Relaxed surfaces of MoU2 (P6/mmm)

Miller indices refer to the conventional cell with roughly a = 4.8 Å, c = 2.8 Å. A slab's termination, or an adsorbate's site, needn't be the most stable one. Unless it was free, the lattice is the bulk crystal's, which may come from another functional.

A (0001) slab (12 Mo and 24 U atoms), relaxed in r2SCAN+rVV10 with the first 14 atoms held:
36
Lattice="4.7777 0 0 0 8.2751 0 0 0 31.646" pbc="T T F"
Mo 0 0 13.119
Mo 2.389 4.138 13.119
U 2.389 1.379 14.471
U 0 2.758 14.471
U 0 5.517 14.471
U 2.389 6.896 14.471
Mo 0 0 15.823
Mo 2.389 4.138 15.823
U 2.389 1.379 17.175
U 0 2.758 17.175
U 0 5.517 17.175
U 2.389 6.896 17.175
Mo 0 0 18.527
Mo 2.389 4.138 18.527
Mo 0 0 8.058
U 2.389 1.332 8.983
U 2.389 6.943 8.983
U 0 2.818 9.093
U 0 5.458 9.093
Mo 2.389 4.138 10.218
Mo 0 0 10.526
U 2.389 1.402 11.704
U 0 2.769 11.749
U 0 5.506 11.749
U 2.389 6.874 11.704
U 2.389 1.368 19.897
U 0 2.736 19.942
U 0 5.539 19.942
U 2.389 6.907 19.897
Mo 2.389 4.138 21.12
Mo 0 0 21.428
U 2.389 1.32 22.553
U 2.389 6.955 22.553
U 0 2.805 22.663
U 0 5.47 22.663
Mo 2.389 4.138 23.588

A (0001) slab (6 Mo and 12 U atoms), relaxed in r2SCAN+rVV10 with the first 6 atoms held:
18
Lattice="4.7777 0 0 -2.3888 4.1376 0 0 0 30.2939" pbc="T T F"
U 2.389 1.379 13.119
U 0 2.758 13.119
Mo 0 0 14.471
U 2.389 1.379 15.823
U 0 2.758 15.823
Mo 0 0 17.175
U 2.389 1.379 7.768
U 0 2.758 7.768
Mo 0 0 8.737
U 2.389 1.379 10.37
U 0 2.758 10.37
Mo 0 0 11.625
U 2.389 1.379 18.584
U 0 2.758 18.584
Mo 0 0 19.787
U 2.389 1.379 21.337
U 0 2.758 21.337
Mo 0 0 22.307

A (10-11) slab (7 Mo and 14 U atoms), relaxed in r2SCAN+rVV10 with the first 9 atoms held:
21
Lattice="4.7777 0 0 2.3888 4.943 0 0 0 29.7568" pbc="T T F"
U 2.389 2.544 12.237
Mo 4.778 4.439 12.615
U 4.778 1.39 12.992
U 2.389 4.024 14.501
Mo 2.389 0.975 14.878
U 4.778 2.87 15.256
U 4.778 0.561 16.765
Mo 2.389 2.455 17.142
U 4.778 4.349 17.519
U 4.778 4.497 7.782
Mo 4.778 1.638 8.134
U 2.389 3.314 8.381
U 2.389 1.026 9.882
Mo 4.778 2.952 10.425
U 2.389 4.787 10.659
U 4.778 2.106 19.098
Mo 2.389 3.941 19.332
U 2.389 0.925 19.875
U 4.778 3.58 21.376
Mo 4.778 0.312 21.622
U 2.389 2.397 21.975

A (11-22) slab (10 Mo and 20 U atoms), relaxed in r2SCAN+rVV10 with the first 12 atoms held:
30
Lattice="5.4899 0 0 0 8.2751 0 0 0 26.0106" pbc="T T F"
U 1.998 2.758 11.24
Mo 4.743 4.138 11.24
U 1.998 5.517 11.24
Mo 2.664 0 12.417
U 5.409 1.379 12.417
U 5.409 6.896 12.417
U 3.33 2.758 13.594
Mo 0.585 4.138 13.594
U 3.33 5.517 13.594
Mo 3.996 0 14.77
U 1.251 1.379 14.77
U 1.251 6.896 14.77
U 2.69 1.572 7.853
U 2.69 6.703 7.853
Mo 0.198 0 7.981
U 0.667 2.797 8.84
Mo 3.467 4.138 8.796
U 0.667 5.478 8.84
U 4.089 1.403 9.981
U 4.089 6.872 9.981
Mo 1.386 0 10.162
Mo 1.864 4.138 15.848
U 4.651 2.735 16.03
U 4.651 5.54 16.03
Mo 5.272 0 17.214
U 2.582 1.341 17.171
U 2.582 6.934 17.171
Mo 3.052 4.138 18.029
U 0.56 2.566 18.157
U 0.56 5.709 18.157

A (10-12) slab (20 Mo and 40 U atoms), relaxed in r2SCAN+rVV10 with the first 22 atoms held:
60
Lattice="8.7058 0 0 0 9.5553 0 0 0 28.2728" pbc="T T F"
U 8.655 2.389 11.994
U 8.655 7.166 11.994
U 7.344 0 12.423
U 7.344 4.778 12.423
Mo 1.68 0 12.851
Mo 1.68 4.778 12.851
U 4.722 0 13.28
U 4.722 4.778 13.28
U 3.411 2.389 13.708
U 3.411 7.166 13.708
Mo 6.453 2.389 14.136
Mo 6.453 7.166 14.136
U 0.789 2.389 14.565
U 0.789 7.166 14.565
U 8.184 0 14.993
U 8.184 4.778 14.993
Mo 2.52 0 15.422
Mo 2.52 4.778 15.422
U 5.562 0 15.85
U 5.562 4.778 15.85
U 4.251 2.389 16.279
U 4.251 7.166 16.279
Mo 0.136 0 8.062
U 3.069 0 8.288
U 3.075 4.778 8.338
U 1.831 2.458 8.635
U 1.831 7.098 8.635
Mo 4.944 2.391 9.038
Mo 4.944 7.165 9.038
U 7.781 2.393 9.419
U 7.781 7.162 9.419
U 6.476 0 9.665
U 6.457 4.778 9.762
Mo 0.757 4.778 10.148
Mo 0.86 0 10.39
U 3.906 0 10.681
U 3.893 4.778 10.743
U 2.561 2.399 11.128
U 2.561 7.157 11.128
Mo 5.634 2.38 11.617
Mo 5.634 7.176 11.617
Mo 7.272 2.38 16.656
Mo 7.272 7.176 16.656
U 1.639 2.399 17.145
U 1.639 7.157 17.145
U 0.307 4.778 17.53
U 0.295 0 17.592
Mo 3.34 0 17.882
Mo 3.443 4.778 18.125
U 6.449 4.778 18.511
U 6.43 0 18.608
U 5.125 2.393 18.854
U 5.125 7.162 18.854
Mo 7.962 2.391 19.234
Mo 7.962 7.165 19.234
U 2.369 2.458 19.638
U 2.369 7.098 19.638
U 1.125 4.778 19.935
U 1.131 0 19.985
Mo 4.064 0 20.211
